Relaxed structures: CoAl(110) on ZrO2(210) (polar orthorhombic hafnia structure)

The metal film is strained to fit the substrate, and the learned potential PET-MAD placed it. DFT then relaxed the substrate's upper half and the film's two nearest planes, with the rest of the film rigid.

The substrate's slab alone (64 O and 32 Zr atoms), relaxed in r2SCAN+rVV10:
96
Lattice="0 5.0843 0 -22.8257 0 0 0 0 27.6416" pbc="T T F"
O -12.553 0.905 5.537
O -1.14 0.905 5.537
O -18.388 1.186 5.5
O -6.975 1.186 5.5
Zr -16.84 0.148 6.143
Zr -5.427 0.148 6.143
O -15.247 1.357 6.306
O -3.834 1.357 6.306
Zr -22.603 2.089 6.309
Zr -11.19 2.089 6.309
O -20.995 0.937 6.485
O -9.582 0.937 6.485
O -15.121 3.948 6.546
O -3.708 3.948 6.546
O -20.943 3.463 6.622
O -9.53 3.463 6.622
Zr -19.296 2.297 6.917
Zr -7.883 2.297 6.917
O -17.606 3.498 6.891
O -6.193 3.498 6.891
Zr -13.618 0.109 7.046
Zr -2.205 0.109 7.046
O -12.331 3.475 7.254
O -0.918 3.475 7.254
O -17.158 0.954 7.963
O -11.688 0.999 8.043
O -5.745 0.954 7.963
O -0.275 0.999 8.043
Zr -15.754 2.63 7.973
Zr -4.341 2.63 7.973
Zr -21.24 4.919 8.22
Zr -9.827 4.919 8.22
O -19.659 1.211 8.626
O -8.247 1.211 8.626
O -14.245 1.285 8.72
O -2.832 1.285 8.72
O -19.556 3.771 8.846
O -8.144 3.771 8.846
O -14.178 3.809 9.026
O -2.765 3.809 9.026
Zr -12.496 2.549 9.271
Zr -1.084 2.549 9.271
O -22.022 3.28 9.332
O -10.61 3.28 9.332
Zr -18.053 0.007 9.559
Zr -6.64 0.007 9.559
O -16.92 3.253 9.575
O -5.507 3.253 9.575
O -21.51 0.754 10.287
O -10.098 0.754 10.287
Zr -20.319 2.48 10.34
Zr -8.906 2.48 10.34
Zr -14.397 0.078 10.595
Zr -2.984 0.078 10.595
O -16.315 0.753 10.562
O -4.902 0.753 10.562
O -12.746 1.314 10.899
O -1.333 1.314 10.899
O -18.791 1.206 11.067
O -7.379 1.206 11.067
O -12.689 3.873 11.183
O -1.276 3.873 11.183
O -18.69 3.732 11.284
O -7.277 3.732 11.284
Zr -17.088 2.395 11.679
Zr -5.676 2.395 11.679
O -15.237 3.588 11.843
O -3.824 3.588 11.843
O -21.192 3.515 11.924
O -9.779 3.515 11.924
Zr -22.594 0.106 11.955
Zr -11.181 0.106 11.955
O -14.615 0.995 12.627
O -3.202 0.995 12.627
Zr -13.322 2.693 12.857
Zr -1.909 2.693 12.857
O -20.745 0.975 12.969
O -9.332 0.975 12.969
Zr -19.041 4.842 12.971
Zr -7.628 4.842 12.971
O -17.407 0.941 13.276
O -5.994 0.941 13.276
O -11.82 1.435 13.368
O -0.407 1.435 13.368
O -17.341 3.501 13.414
O -5.928 3.501 13.414
O -11.677 3.927 13.601
O -0.264 3.927 13.601
Zr -15.742 4.671 13.564
Zr -4.329 4.671 13.564
Zr -21.502 2.708 13.743
Zr -10.09 2.708 13.743
O -14.373 3.502 14.357
O -2.96 3.502 14.357
O -19.962 3.749 14.394
O -8.55 3.749 14.394

The strained film alone (40 Al and 40 Co atoms), relaxed in r2SCAN+rVV10:
80
Lattice="0 5.0843 0 -22.8257 0 0 0 0 27.6416" pbc="T T F"
Al -16.745 0.334 16.457
Al -0.767 0.842 16.457
Al -7.615 1.351 16.457
Al -14.463 1.859 16.457
Al -21.31 2.368 16.457
Al -5.332 2.876 16.457
Al -12.18 3.384 16.457
Al -19.028 3.893 16.457
Al -3.05 4.401 16.457
Al -9.897 4.91 16.457
Co -5.332 0.332 16.598
Co -12.18 0.84 16.598
Co -19.027 1.349 16.598
Co -3.049 1.857 16.598
Co -9.897 2.366 16.598
Co -16.745 2.874 16.598
Co -0.767 3.382 16.598
Co -7.615 3.891 16.598
Co -14.462 4.399 16.598
Co -21.31 4.908 16.598
Al -13.323 0.079 18.508
Co -1.91 0.079 18.537
Al -20.17 0.587 18.508
Co -8.757 0.587 18.537
Co -15.605 1.096 18.537
Al -4.192 1.096 18.508
Co -22.453 1.604 18.537
Al -11.04 1.604 18.508
Al -17.888 2.112 18.508
Co -6.475 2.113 18.537
Co -13.323 2.621 18.537
Al -1.91 2.621 18.508
Co -20.17 3.129 18.537
Al -8.758 3.129 18.508
Al -15.605 3.638 18.508
Co -4.192 3.638 18.537
Al -22.453 4.146 18.508
Co -11.04 4.146 18.537
Co -17.888 4.655 18.537
Al -6.475 4.655 18.508
Al -16.747 0.332 20.5
Co -5.334 0.332 20.5
Co -12.182 0.841 20.5
Al -0.769 0.841 20.5
Co -19.029 1.349 20.5
Al -7.616 1.349 20.5
Al -14.464 1.858 20.5
Co -3.051 1.858 20.5
Al -21.312 2.366 20.5
Co -9.899 2.366 20.5
Co -16.747 2.875 20.5
Al -5.334 2.875 20.5
Al -12.181 3.383 20.5
Co -0.769 3.383 20.5
Al -19.029 3.891 20.5
Co -7.616 3.891 20.5
Co -14.464 4.4 20.5
Al -3.051 4.4 20.5
Co -21.312 4.908 20.5
Al -9.899 4.908 20.5
Al -13.323 0.078 22.492
Co -1.91 0.078 22.492
Al -20.171 0.587 22.492
Co -8.758 0.587 22.492
Co -15.605 1.095 22.492
Al -4.193 1.095 22.492
Co -22.453 1.603 22.492
Al -11.04 1.603 22.492
Al -17.888 2.112 22.492
Co -6.475 2.112 22.492
Co -13.323 2.62 22.492
Al -1.91 2.62 22.492
Co -20.171 3.129 22.492
Al -8.758 3.129 22.492
Al -15.605 3.637 22.492
Co -4.193 3.637 22.492
Al -22.453 4.146 22.492
Co -11.04 4.146 22.492
Co -17.888 4.654 22.492
Al -6.475 4.654 22.492
